Relaxed structures from a DFT study of Si at the coincidence interface of Cu(111) with Si-terminated 3C-SiC(111)

They can include metastable forms and reference structures, such as a clean host or a free molecule. Learned potentials proposed many of the starting structures, and made any amorphous part.

A periodic cell (C36Cu90Si37), relaxed in r2SCAN with the first 31 atoms held:
163
Lattice="8.8487 2.1895 0 -6.3205 6.5684 0 0 0 24.6907" pbc="T T T"
Si -6.311 6.565 21.035
Si -2.102 2.193 21.056
Si 0.854 2.906 21.062
Si 3.801 3.646 21.059
Si -4.214 4.379 21.062
Si -1.255 5.106 21.078
Si 1.691 5.828 21.056
Si -3.354 7.295 21.056
Si -0.404 8.031 21.062
C 4.23 1.941 21.624
C 2.111 4.128 21.624
C 5.064 4.869 21.624
C 1.278 1.195 21.674
C 7.186 2.686 21.674
C -0.829 3.401 21.689
C -2.945 5.589 21.689
C 0.008 6.327 21.689
C 2.941 7.057 21.674
Cu 1.317 2.078 23.549
Cu -1.25 2.238 23.498
Cu 6.401 2.279 23.549
Cu -0.014 4.308 23.487
Cu -2.566 4.429 23.487
Cu -3.741 6.535 23.498
Cu 1.226 6.544 23.498
Cu -6.311 6.565 23.499
Cu -1.185 6.579 23.487
Cu 3.686 6.581 23.549
Cu 3.895 2.175 23.578
Cu 2.481 4.3 23.578
Cu 5.029 4.463 23.578
Cu -0.005 1.453 0.901
Cu 2.558 1.46 0.91
Cu 5.101 1.457 0.902
Cu 1.258 3.62 0.902
Cu 3.804 3.648 0.92
Cu -1.276 3.65 0.876
Cu 6.322 3.663 0.91
Cu 0.02 5.815 0.876
Cu 2.531 5.821 0.91
Cu -5.042 5.855 0.901
Cu -2.502 5.856 0.876
Cu 5.052 5.867 0.902
Cu 1.288 8.015 0.901
Cu -1.247 5.108 2.947
Cu 1.282 0.731 2.966
Cu -2.519 2.928 2.961
Cu 0.006 2.915 2.961
Cu 2.543 2.916 2.974
Cu 5.078 2.918 2.974
Cu 7.601 2.919 2.966
Cu -3.773 5.122 2.96
Cu 1.278 5.099 2.961
Cu 3.809 5.114 2.974
Cu -2.5 7.3 2.96
Cu 0.028 7.291 2.96
Cu 2.547 7.299 2.966
Cu -1.252 2.197 5.024
Cu 1.284 2.185 5.024
Cu 3.82 2.193 5.027
Cu 6.349 2.191 5.025
Cu -2.509 4.385 5.024
Cu 0.021 4.374 5.025
Cu 2.552 4.373 5.028
Cu 5.075 4.381 5.029
Cu -6.297 6.57 5.024
Cu -3.759 6.576 5.022
Cu -1.233 6.571 5.024
Cu 1.289 6.558 5.024
Cu 3.813 6.572 5.024
Cu 0.014 1.464 7.068
Cu 2.573 1.46 7.089
Cu 5.098 1.484 7.087
Cu 1.303 3.626 7.088
Cu -1.249 3.661 7.097
Cu 3.82 3.65 7.107
Cu 6.34 3.667 7.09
Cu -5.019 5.849 7.066
Cu -2.486 5.846 7.094
Cu 0.026 5.826 7.095
Cu 2.547 5.824 7.088
Cu 5.058 5.841 7.088
Cu 1.295 8.017 7.067
Cu 1.291 0.753 9.102
Cu -0.006 2.917 9.149
Cu 7.596 2.909 9.104
Cu -3.746 5.143 9.146
Cu 0.052 7.272 9.147
Cu 2.579 7.291 9.102
Cu 2.569 2.909 9.181
Cu 5.09 2.937 9.183
Cu -2.524 2.951 9.17
Si -1.232 5.113 9.174
Cu 1.282 5.073 9.167
Cu 3.808 5.105 9.181
Cu -2.46 7.309 9.167
Cu -6.294 6.569 11.112
Cu -1.305 2.134 11.2
Cu 6.341 2.119 11.211
Cu 1.232 2.232 11.209
Cu 1.378 6.537 11.194
Cu 3.889 6.601 11.203
Cu -3.779 6.662 11.193
Cu -2.494 4.414 11.266
Cu 0.001 4.368 11.267
Cu 2.564 4.381 11.35
Cu -1.21 6.553 11.265
Cu 3.816 2.197 11.355
Cu 5.084 4.377 11.357
Si -1.255 5.105 13.425
Si -6.313 6.565 13.441
Si 2.944 0.734 13.454
Si 0.837 2.939 13.451
Si 3.801 3.646 13.47
Si -4.178 4.376 13.451
Si 6.751 4.361 13.454
Si 1.706 5.842 13.453
Si -0.427 8 13.451
C 1.261 1.226 14.102
C 4.217 1.939 14.113
C 7.165 2.656 14.102
C -0.846 3.403 14.114
C 2.115 4.138 14.113
C 5.07 4.859 14.113
C -2.935 5.602 14.113
C 0.014 6.311 14.114
C 2.974 7.054 14.102
Si 1.268 1.219 15.999
Si 4.219 1.942 16.014
Si 7.169 2.665 15.999
Si -0.839 3.402 16.006
Si 2.116 4.135 16.014
Si 5.067 4.86 16.014
Si -2.939 5.596 16.006
Si 0.011 6.318 16.006
Si 2.965 7.053 15.999
C -0.418 1.697 16.627
C 2.534 2.43 16.633
C 5.487 3.156 16.633
C -2.522 3.893 16.637
C 0.428 4.615 16.638
C 3.381 5.351 16.633
C -4.626 6.084 16.626
C -1.673 6.808 16.637
C 1.277 7.535 16.627
Si -0.414 1.699 18.52
Si 2.537 2.428 18.531
Si 5.487 3.16 18.531
Si -2.522 3.893 18.536
Si 0.429 4.615 18.536
Si 3.378 5.349 18.531
Si -4.626 6.08 18.52
Si -1.673 6.809 18.535
Si 1.274 7.537 18.52
C 3.801 3.646 19.145
C -6.312 6.565 19.142
C -2.094 2.189 19.151
C 0.848 2.908 19.154
C -4.21 4.382 19.154
C -1.255 5.106 19.169
C 1.69 5.838 19.151
C -3.362 7.29 19.151
C -0.404 8.026 19.154

A periodic cell (C36Cu90Si37), relaxed in r2SCAN with the first 31 atoms held:
163
Lattice="8.8487 2.1895 0 -6.3205 6.5684 0 0 0 24.6907" pbc="T T T"
Si -6.311 6.565 21.035
Si -2.102 2.193 21.056
Si 0.854 2.906 21.062
Si 3.801 3.646 21.059
Si -4.214 4.379 21.062
Si -1.255 5.106 21.078
Si 1.691 5.828 21.056
Si -3.354 7.295 21.056
Si -0.404 8.031 21.062
C 4.23 1.941 21.624
C 2.111 4.128 21.624
C 5.064 4.869 21.624
C 1.278 1.195 21.674
C 7.186 2.686 21.674
C -0.829 3.401 21.689
C -2.945 5.589 21.689
C 0.008 6.327 21.689
C 2.941 7.057 21.674
Cu 1.317 2.078 23.549
Cu -1.25 2.238 23.498
Cu 6.401 2.279 23.549
Cu -0.014 4.308 23.487
Cu -2.566 4.429 23.487
Cu -3.741 6.535 23.498
Cu 1.226 6.544 23.498
Cu -6.311 6.565 23.499
Cu -1.185 6.579 23.487
Cu 3.686 6.581 23.549
Cu 3.895 2.175 23.578
Cu 2.481 4.3 23.578
Cu 5.029 4.463 23.578
Cu -0.038 1.48 0.897
Cu 2.528 1.488 0.91
Cu 5.07 1.484 0.906
Cu 1.228 3.648 0.899
Cu -1.308 3.678 0.872
Cu 3.774 3.676 0.921
Cu 6.289 3.689 0.907
Cu -0.012 5.843 0.875
Cu 2.5 5.85 0.906
Cu -5.073 5.884 0.897
Cu -2.534 5.883 0.875
Cu 5.02 5.894 0.898
Cu 1.256 8.041 0.902
Cu -1.31 5.163 2.943
Cu 1.216 0.788 2.961
Cu -2.582 2.981 2.953
Cu -0.057 2.97 2.951
Cu 2.483 2.971 2.973
Cu 5.017 2.972 2.975
Cu 7.537 2.97 2.963
Cu -3.84 5.175 2.954
Cu 1.218 5.154 2.955
Cu 3.746 5.168 2.974
Cu -0.034 7.343 2.962
Cu -2.564 7.352 2.96
Cu 2.486 7.352 2.965
Cu -0.074 0.079 5.02
Cu -1.346 2.273 5.007
Cu 1.188 2.269 5.015
Cu 3.728 2.271 5.026
Cu 6.254 2.264 5.027
Cu -2.609 4.467 5.009
Cu -0.076 4.455 5.01
Cu 2.456 4.453 5.025
Cu 4.983 4.463 5.025
Cu -1.332 6.648 5.021
Cu 1.199 6.635 5.02
Cu -3.862 6.655 5.016
Cu 3.717 6.65 5.029
Cu -0.107 1.57 7.057
Cu 2.44 1.575 7.071
Cu 4.973 1.571 7.095
Cu 1.163 3.747 7.079
Cu -1.381 3.764 7.059
Cu 3.703 3.758 7.099
Cu 6.222 3.76 7.078
Cu -0.095 5.934 7.079
Cu 2.43 5.927 7.098
Cu -5.151 5.955 7.075
Cu -2.625 5.956 7.082
Cu 4.946 5.956 7.09
Cu 1.177 8.116 7.069
Cu 1.144 0.895 9.107
Cu -0.17 3.049 9.103
Cu 7.465 3.027 9.102
Cu -2.694 3.055 9.133
Cu -1.405 5.255 9.146
Cu -0.093 7.422 9.141
Cu 2.43 7.412 9.127
Cu -2.628 7.459 9.141
Cu 2.418 3.053 9.153
Cu 4.949 3.058 9.178
Cu 1.136 5.211 9.166
Cu 3.666 5.234 9.192
Cu -3.915 5.272 9.151
Cu -0.096 0.144 11.127
Si -0.229 4.536 11.114
Cu -1.471 2.291 11.155
Cu 6.198 2.287 11.218
Cu 1.027 2.455 11.183
Cu 1.159 6.681 11.229
Cu -3.908 6.812 11.177
Cu -1.397 6.758 11.241
Cu 3.611 2.388 11.289
Cu -2.677 4.533 11.253
Cu 3.707 6.749 11.26
Cu 4.908 4.509 11.365
Cu 2.367 4.574 11.351
Si -4.15 4.342 13.446
Si 6.777 4.327 13.441
Si -6.271 6.537 13.441
Si -3.327 7.274 13.433
Si -0.392 7.983 13.435
Si 0.879 2.882 13.488
Si 3.822 3.617 13.461
Si -1.196 5.06 13.484
Si 1.748 5.834 13.469
C 1.309 1.181 14.117
C 4.25 1.915 14.112
C 7.202 2.629 14.101
C -0.809 3.36 14.124
C 2.138 4.115 14.114
C 5.097 4.829 14.11
C -2.892 5.566 14.097
C 0.049 6.291 14.114
C 3.014 7.033 14.115
Si 1.297 1.193 16.007
Si 4.243 1.925 16.009
Si 7.194 2.647 15.997
Si -0.815 3.376 16.015
Si 2.135 4.118 16.017
Si 5.087 4.838 16.011
Si -2.91 5.572 16.005
Si 0.036 6.301 16.012
Si 2.992 7.034 16.007
C -0.392 1.674 16.63
C 2.557 2.413 16.634
C 5.51 3.138 16.632
C -2.5 3.87 16.637
C 0.447 4.598 16.64
C 3.402 5.332 16.635
C -4.597 6.061 16.63
C -1.651 6.79 16.635
C 1.301 7.517 16.628
Si -0.4 1.687 18.523
Si 2.551 2.418 18.532
Si 5.501 3.149 18.53
Si -2.509 3.88 18.537
Si 0.441 4.604 18.538
Si 3.391 5.337 18.532
Si -4.609 6.068 18.524
Si -1.66 6.798 18.535
Si 1.287 7.526 18.522
C 3.813 3.636 19.145
C -6.298 6.554 19.142
C -2.081 2.178 19.151
C 0.86 2.898 19.154
C -4.198 4.371 19.154
C -1.245 5.096 19.168
C 1.701 5.828 19.151
C -3.35 7.28 19.151
C -0.393 8.016 19.153

A periodic cell (C36Cu91Si37), relaxed in r2SCAN with the first 31 atoms held:
164
Lattice="8.8487 2.1895 0 -6.3205 6.5684 0 0 0 24.6907" pbc="T T T"
Si -6.311 6.565 21.035
Si -2.102 2.193 21.056
Si 0.854 2.906 21.062
Si 3.801 3.646 21.059
Si -4.214 4.379 21.062
Si -1.255 5.106 21.078
Si 1.691 5.828 21.056
Si -3.354 7.295 21.056
Si -0.404 8.031 21.062
C 4.23 1.941 21.624
C 2.111 4.128 21.624
C 5.064 4.869 21.624
C 1.278 1.195 21.674
C 7.186 2.686 21.674
C -0.829 3.401 21.689
C -2.945 5.589 21.689
C 0.008 6.327 21.689
C 2.941 7.057 21.674
Cu 1.317 2.078 23.549
Cu -1.25 2.238 23.498
Cu 6.401 2.279 23.549
Cu -0.014 4.308 23.487
Cu -2.566 4.429 23.487
Cu -3.741 6.535 23.498
Cu 1.226 6.544 23.498
Cu -6.311 6.565 23.499
Cu -1.185 6.579 23.487
Cu 3.686 6.581 23.549
Cu 3.895 2.175 23.578
Cu 2.481 4.3 23.578
Cu 5.029 4.463 23.578
Cu 0.008 1.466 0.888
Cu 2.572 1.473 0.897
Cu 5.115 1.47 0.889
Cu 1.271 3.631 0.889
Cu -1.262 3.665 0.861
Cu 3.817 3.661 0.906
Cu 6.335 3.675 0.894
Cu 0.032 5.826 0.864
Cu 2.543 5.833 0.896
Cu -5.029 5.868 0.884
Cu -2.489 5.868 0.862
Cu 5.065 5.879 0.886
Cu 1.302 8.028 0.888
Cu 1.308 0.755 2.937
Cu 0.034 2.941 2.933
Cu 2.57 2.94 2.947
Cu 5.102 2.941 2.946
Cu 7.627 2.945 2.94
Cu -2.488 2.953 2.926
Cu -3.753 5.144 2.93
Cu -1.223 5.134 2.924
Cu 1.302 5.124 2.932
Cu 3.835 5.138 2.944
Cu -2.475 7.319 2.936
Cu 0.053 7.316 2.933
Cu 2.572 7.322 2.942
Cu 0.059 0.034 4.979
Cu -1.208 2.234 4.983
Cu 1.322 2.217 4.979
Cu 3.855 2.217 4.986
Cu 6.385 2.227 4.984
Cu -2.479 4.425 4.974
Cu 0.054 4.415 4.983
Cu 2.586 4.411 4.976
Cu 5.122 4.423 4.972
Cu -3.73 6.603 4.984
Cu -1.191 6.605 4.991
Cu 1.32 6.59 4.989
Cu 3.843 6.604 4.993
Cu 0.072 1.497 7.022
Cu 2.601 1.488 7.04
Cu 5.16 1.52 7.042
Cu -1.224 3.722 7.02
Cu 1.333 3.679 7.009
Cu 3.892 3.704 6.995
Cu 6.396 3.716 7.035
Cu -4.981 5.897 7.035
Cu -2.434 5.905 7.033
Cu 5.12 5.9 7.041
Cu 1.346 8.058 7.014
Cu 0.086 5.868 7.074
Cu 2.595 5.853 7.052
Cu -0.003 3.01 8.99
Cu 2.69 2.991 8.977
Cu 7.634 2.975 9.036
Cu 2.654 7.29 9.036
Cu -2.461 3.002 9.128
Cu 5.156 2.998 9.104
Cu -3.664 5.203 9.053
Cu -1.187 5.199 9.148
Cu 3.915 5.159 9.114
Cu 0.117 7.321 9.099
Cu -2.392 7.401 9.08
Cu 1.326 0.836 9.181
Cu 1.36 5.071 9.17
Cu 1.378 2.88 10.891
Si 2.342 8.601 10.924
Cu -3.505 6.646 11.081
Cu 4.007 6.758 11.141
Cu -1.118 2.187 11.163
Cu 6.321 2.219 11.188
Cu 3.812 2.371 11.236
Cu -2.415 4.437 11.242
Cu 1.377 6.551 11.179
Cu 5.247 4.456 11.326
Cu -0.055 4.597 11.3
Cu 2.816 4.661 11.335
Cu -1.155 6.719 11.258
Cu 1.091 1.11 12.153
Si 3.788 3.645 13.444
Si -4.194 4.359 13.432
Si 6.743 4.357 13.433
Si -1.262 5.091 13.434
Si 1.683 5.822 13.44
Si -0.446 7.997 13.436
Si 0.814 2.968 13.496
Si -3.332 7.261 13.5
Si 2.476 8.69 13.65
C 4.207 1.942 14.119
C 7.125 2.653 14.134
C -0.866 3.393 14.136
C 2.107 4.129 14.126
C 5.06 4.849 14.113
C -2.942 5.568 14.13
C -0.002 6.309 14.121
C 2.961 7.008 14.138
C 1.261 1.209 14.171
Si 1.262 1.208 16.049
Si 4.21 1.938 16.019
Si 7.147 2.661 16.029
Si -0.851 3.395 16.023
Si 2.106 4.126 16.022
Si 5.059 4.852 16.012
Si -2.945 5.58 16.02
Si -0.002 6.312 16.011
Si 2.956 7.031 16.031
C -0.429 1.689 16.642
C 2.527 2.423 16.647
C 5.471 3.152 16.646
C 0.418 4.61 16.644
C 3.374 5.335 16.646
C -4.633 6.069 16.642
C -1.685 6.802 16.642
C 1.266 7.527 16.638
C -2.532 3.881 16.65
Si -0.421 1.695 18.534
Si 2.533 2.424 18.542
Si 5.479 3.156 18.54
Si -2.528 3.886 18.544
Si 0.423 4.612 18.54
Si 3.374 5.341 18.54
Si -4.629 6.072 18.533
Si -1.678 6.805 18.54
Si 1.267 7.531 18.529
C 2.532 8.749 19.146
C -2.099 2.184 19.156
C 0.843 2.905 19.157
C 3.796 3.641 19.152
C -1.26 5.102 19.171
C 1.685 5.833 19.154
C 4.634 6.565 19.159
C -3.367 7.285 19.155
C -0.41 8.022 19.157

A slab (C36Cu91Si37, net moment 5.9 μB), relaxed in r2SCAN with the first 31 atoms held:
164
Lattice="8.8487 2.1895 0 -6.3205 6.5684 0 0 0 35.41" pbc="T T F"
Si -2.102 2.193 14.074
Si 0.854 2.906 14.081
Si 3.801 3.646 14.077
Si -4.214 4.379 14.081
Si -1.255 5.105 14.096
Si 1.691 5.828 14.074
Si -6.311 6.565 14.053
Si -3.354 7.295 14.074
Si -0.404 8.031 14.081
C 4.23 1.941 14.643
C 2.111 4.127 14.643
C 5.064 4.869 14.643
C 1.278 1.195 14.693
C 7.186 2.686 14.693
C -0.829 3.401 14.708
C -2.944 5.589 14.708
C 0.008 6.327 14.708
C 2.941 7.057 14.693
Cu -1.25 2.238 16.516
Cu -0.014 4.308 16.505
Cu -2.566 4.429 16.505
Cu -3.741 6.535 16.516
Cu 1.226 6.544 16.516
Cu -6.311 6.565 16.517
Cu -1.185 6.579 16.505
Cu 1.317 2.078 16.568
Cu 3.895 2.175 16.596
Cu 6.401 2.278 16.568
Cu 2.481 4.3 16.596
Cu 5.029 4.463 16.596
Cu 3.686 6.581 16.568
Si 5.065 4.862 4.968
Si 0.854 2.908 6.463
Si -1.247 5.113 6.464
Si 1.685 5.837 6.465
Si -6.304 6.571 6.459
Si -3.369 7.298 6.463
Si -0.41 8.014 6.465
Si -2.104 2.188 6.553
Si 3.807 3.65 6.557
Si -4.202 4.37 6.553
C 1.274 1.213 7.099
C 4.227 1.941 7.086
C 7.171 2.67 7.081
C -0.834 3.407 7.085
C 2.115 4.136 7.086
C -2.936 5.592 7.085
C 0.01 6.321 7.103
C 2.956 7.05 7.081
C 5.066 4.863 7.225
Si 1.274 1.213 9.007
Si 4.223 1.941 9.016
Si 7.174 2.672 9.009
Si -0.832 3.403 9.014
Si 2.114 4.131 9.016
Si -2.939 5.594 9.014
Si 0.01 6.321 9.009
Si 2.958 7.053 9.009
Si 5.066 4.863 9.103
C -0.412 1.699 9.621
C 2.538 2.428 9.625
C 5.491 3.151 9.642
C -2.512 3.897 9.646
C 0.429 4.618 9.627
C 3.37 5.353 9.641
C -4.626 6.078 9.621
C -1.675 6.808 9.627
C 1.274 7.539 9.618
Si -0.411 1.7 11.535
Si 2.538 2.428 11.543
Si 0.43 4.615 11.548
Si -4.625 6.078 11.535
Si -1.674 6.809 11.548
Si 1.273 7.539 11.534
Si 5.489 3.156 11.556
Si -2.517 3.895 11.561
Si 3.373 5.35 11.556
C 3.801 3.645 12.146
C -6.311 6.565 12.143
C -2.091 2.188 12.154
C 0.85 2.91 12.154
C -4.209 4.381 12.157
C -1.252 5.108 12.171
C 1.687 5.84 12.154
C -3.363 7.289 12.151
C -0.405 8.023 12.156
Cu -0.008 1.449 18.612
Cu 2.556 1.456 18.619
Cu 5.099 1.453 18.612
Cu -1.279 3.648 18.587
Cu 1.256 3.615 18.612
Cu 3.802 3.643 18.627
Cu 6.32 3.659 18.62
Cu 0.019 5.811 18.586
Cu 2.53 5.815 18.619
Cu -5.043 5.852 18.611
Cu -2.504 5.853 18.586
Cu 5.051 5.863 18.613
Cu 1.288 8.01 18.612
Cu 1.27 0.723 20.68
Cu -2.525 2.915 20.676
Cu -0.004 2.906 20.672
Cu 2.533 2.908 20.686
Cu 5.068 2.907 20.687
Cu 7.591 2.906 20.68
Cu -3.782 5.111 20.673
Cu -1.257 5.1 20.66
Cu 1.269 5.092 20.674
Cu 3.801 5.102 20.688
Cu -2.513 7.29 20.674
Cu 0.017 7.281 20.673
Cu 2.54 7.288 20.68
Cu -1.264 2.175 22.739
Cu 1.263 2.175 22.741
Cu 3.797 2.175 22.74
Cu 6.327 2.171 22.741
Cu -2.524 4.368 22.735
Cu 0 4.363 22.735
Cu 2.53 4.365 22.74
Cu 5.061 4.366 22.74
Cu -3.786 6.557 22.739
Cu -1.257 6.553 22.735
Cu 1.269 6.55 22.739
Cu 3.799 6.557 22.741
Cu 2.533 8.742 22.744
Cu -0.002 1.446 24.804
Cu 2.528 1.447 24.803
Cu 5.057 1.446 24.805
Cu -1.265 3.636 24.803
Cu 1.264 3.636 24.803
Cu 3.792 3.636 24.803
Cu 6.32 3.634 24.804
Cu -5.054 5.826 24.804
Cu -2.526 5.826 24.803
Cu 0.001 5.824 24.804
Cu 2.53 5.825 24.805
Cu 5.057 5.825 24.803
Cu 1.265 8.012 24.806
Cu 1.26 0.711 26.86
Cu -2.531 2.899 26.861
Cu -0.004 2.9 26.86
Cu 2.525 2.899 26.861
Cu 5.052 2.898 26.861
Cu 7.58 2.898 26.86
Cu -3.794 5.089 26.86
Cu -1.267 5.088 26.861
Cu 1.262 5.088 26.862
Cu 3.79 5.088 26.861
Cu -2.532 7.277 26.861
Cu -0.004 7.276 26.862
Cu 2.527 7.278 26.861
Cu -1.267 2.167 28.902
Cu 1.26 2.169 28.902
Cu 3.789 2.167 28.903
Cu 6.316 2.167 28.903
Cu -2.531 4.357 28.903
Cu -0.002 4.358 28.903
Cu 2.526 4.357 28.904
Cu 5.054 4.356 28.904
Cu -3.796 6.547 28.901
Cu -1.267 6.546 28.903
Cu 1.262 6.547 28.903
Cu 3.79 6.546 28.903
Cu 2.524 8.736 28.902

A slab (C36Cu91Si37, net moment 2.7 μB), relaxed in r2SCAN with the first 31 atoms held:
164
Lattice="8.8487 2.1895 0 -6.3205 6.5684 0 0 0 35.41" pbc="T T F"
Si -2.102 2.193 14.074
Si 0.854 2.906 14.081
Si 3.801 3.646 14.077
Si -4.214 4.379 14.081
Si -1.255 5.105 14.096
Si 1.691 5.828 14.074
Si -6.311 6.565 14.053
Si -3.354 7.295 14.074
Si -0.404 8.031 14.081
C 4.23 1.941 14.643
C 2.111 4.127 14.643
C 5.064 4.869 14.643
C 1.278 1.195 14.693
C 7.186 2.686 14.693
C -0.829 3.401 14.708
C -2.944 5.589 14.708
C 0.008 6.327 14.708
C 2.941 7.057 14.693
Cu -1.25 2.238 16.516
Cu -0.014 4.308 16.505
Cu -2.566 4.429 16.505
Cu -3.741 6.535 16.516
Cu 1.226 6.544 16.516
Cu -6.311 6.565 16.517
Cu -1.185 6.579 16.505
Cu 1.317 2.078 16.568
Cu 3.895 2.175 16.596
Cu 6.401 2.278 16.568
Cu 2.481 4.3 16.596
Cu 5.029 4.463 16.596
Cu 3.686 6.581 16.568
Si -1.67 6.783 4.692
Si 0.86 2.922 6.461
Si 6.741 4.377 6.462
Si -1.276 5.19 6.461
Si -6.31 6.561 6.456
Si -3.272 7.273 6.457
Si -0.481 7.963 6.457
Si 3.81 3.612 6.554
Si -4.184 4.39 6.592
Si 1.67 5.837 6.593
C 1.305 1.204 7.021
C 7.148 2.65 7.021
C -0.841 3.432 7.023
C 2.118 4.127 7.113
C 5.066 4.857 7.113
C 2.958 7.057 7.102
C 4.223 1.946 7.21
C -2.947 5.587 7.198
C 0.018 6.32 7.198
Si 1.286 1.211 8.972
Si 7.162 2.665 8.972
Si -0.837 3.414 8.976
Si 2.113 4.127 9.031
Si 5.069 4.86 9.031
Si 2.957 7.057 9.027
Si 4.223 1.944 9.065
Si -2.941 5.591 9.06
Si 0.011 6.32 9.06
C -0.412 1.699 9.575
C 2.528 2.424 9.649
C 5.498 3.161 9.649
C -2.512 3.884 9.649
C 0.426 4.609 9.649
C 3.379 5.351 9.639
C -4.632 6.087 9.641
C 1.275 7.548 9.641
C -1.674 6.806 9.682
Si -0.412 1.701 11.511
Si 2.532 2.425 11.549
Si 5.495 3.162 11.549
Si 3.378 5.349 11.547
Si -4.629 6.083 11.54
Si 1.273 7.544 11.54
Si -2.515 3.887 11.553
Si 0.427 4.61 11.553
Si -1.673 6.808 11.57
C 0.008 0.002 12.152
C -2.086 2.187 12.161
C 0.845 2.905 12.164
C 3.802 3.644 12.153
C -4.208 4.382 12.162
C -1.254 5.102 12.188
C 1.688 5.839 12.16
C -3.365 7.29 12.17
C -0.404 8.028 12.173
Cu -0.008 1.45 18.612
Cu 2.555 1.457 18.62
Cu 5.098 1.454 18.613
Cu -1.278 3.649 18.587
Cu 1.256 3.617 18.613
Cu 3.802 3.644 18.628
Cu 6.32 3.659 18.621
Cu 0.018 5.813 18.586
Cu 2.531 5.817 18.62
Cu -5.043 5.852 18.612
Cu -2.505 5.853 18.586
Cu 5.051 5.863 18.613
Cu 1.288 8.011 18.612
Cu 1.27 0.724 20.68
Cu -2.525 2.917 20.675
Cu -0.004 2.907 20.672
Cu 2.533 2.909 20.686
Cu 5.068 2.908 20.688
Cu 7.591 2.908 20.68
Cu -3.783 5.112 20.673
Cu -1.257 5.101 20.66
Cu 1.268 5.093 20.674
Cu 3.8 5.103 20.688
Cu -2.513 7.291 20.674
Cu 0.017 7.282 20.672
Cu 2.539 7.289 20.68
Cu -1.264 2.177 22.739
Cu 1.263 2.177 22.741
Cu 3.796 2.176 22.74
Cu 6.327 2.173 22.741
Cu -2.525 4.37 22.735
Cu -0.001 4.365 22.735
Cu 2.53 4.367 22.74
Cu 5.061 4.367 22.74
Cu -3.786 6.558 22.739
Cu -1.258 6.554 22.735
Cu 1.269 6.552 22.739
Cu 3.798 6.559 22.741
Cu 2.532 8.744 22.744
Cu -0.002 1.448 24.804
Cu 2.527 1.449 24.803
Cu 5.056 1.447 24.805
Cu -1.266 3.637 24.802
Cu 1.263 3.637 24.803
Cu 3.792 3.637 24.803
Cu 6.319 3.636 24.804
Cu -5.055 5.828 24.805
Cu -2.527 5.828 24.803
Cu 0 5.825 24.804
Cu 2.529 5.827 24.805
Cu 5.056 5.827 24.803
Cu 1.264 8.014 24.806
Cu 1.259 0.713 26.86
Cu -2.532 2.9 26.86
Cu -0.005 2.901 26.86
Cu 2.524 2.9 26.861
Cu 5.052 2.9 26.861
Cu 7.579 2.899 26.86
Cu -3.795 5.09 26.86
Cu -1.268 5.089 26.861
Cu 1.261 5.09 26.861
Cu 3.789 5.09 26.861
Cu -2.532 7.279 26.86
Cu -0.004 7.278 26.861
Cu 2.527 7.28 26.861
Cu -1.268 2.169 28.902
Cu 1.26 2.17 28.901
Cu 3.788 2.169 28.903
Cu 6.316 2.168 28.903
Cu -2.532 4.358 28.903
Cu -0.003 4.359 28.903
Cu 2.525 4.359 28.903
Cu 5.053 4.358 28.904
Cu -3.797 6.548 28.901
Cu -1.268 6.548 28.903
Cu 1.261 6.548 28.903
Cu 3.789 6.548 28.903
Cu 2.523 8.738 28.902
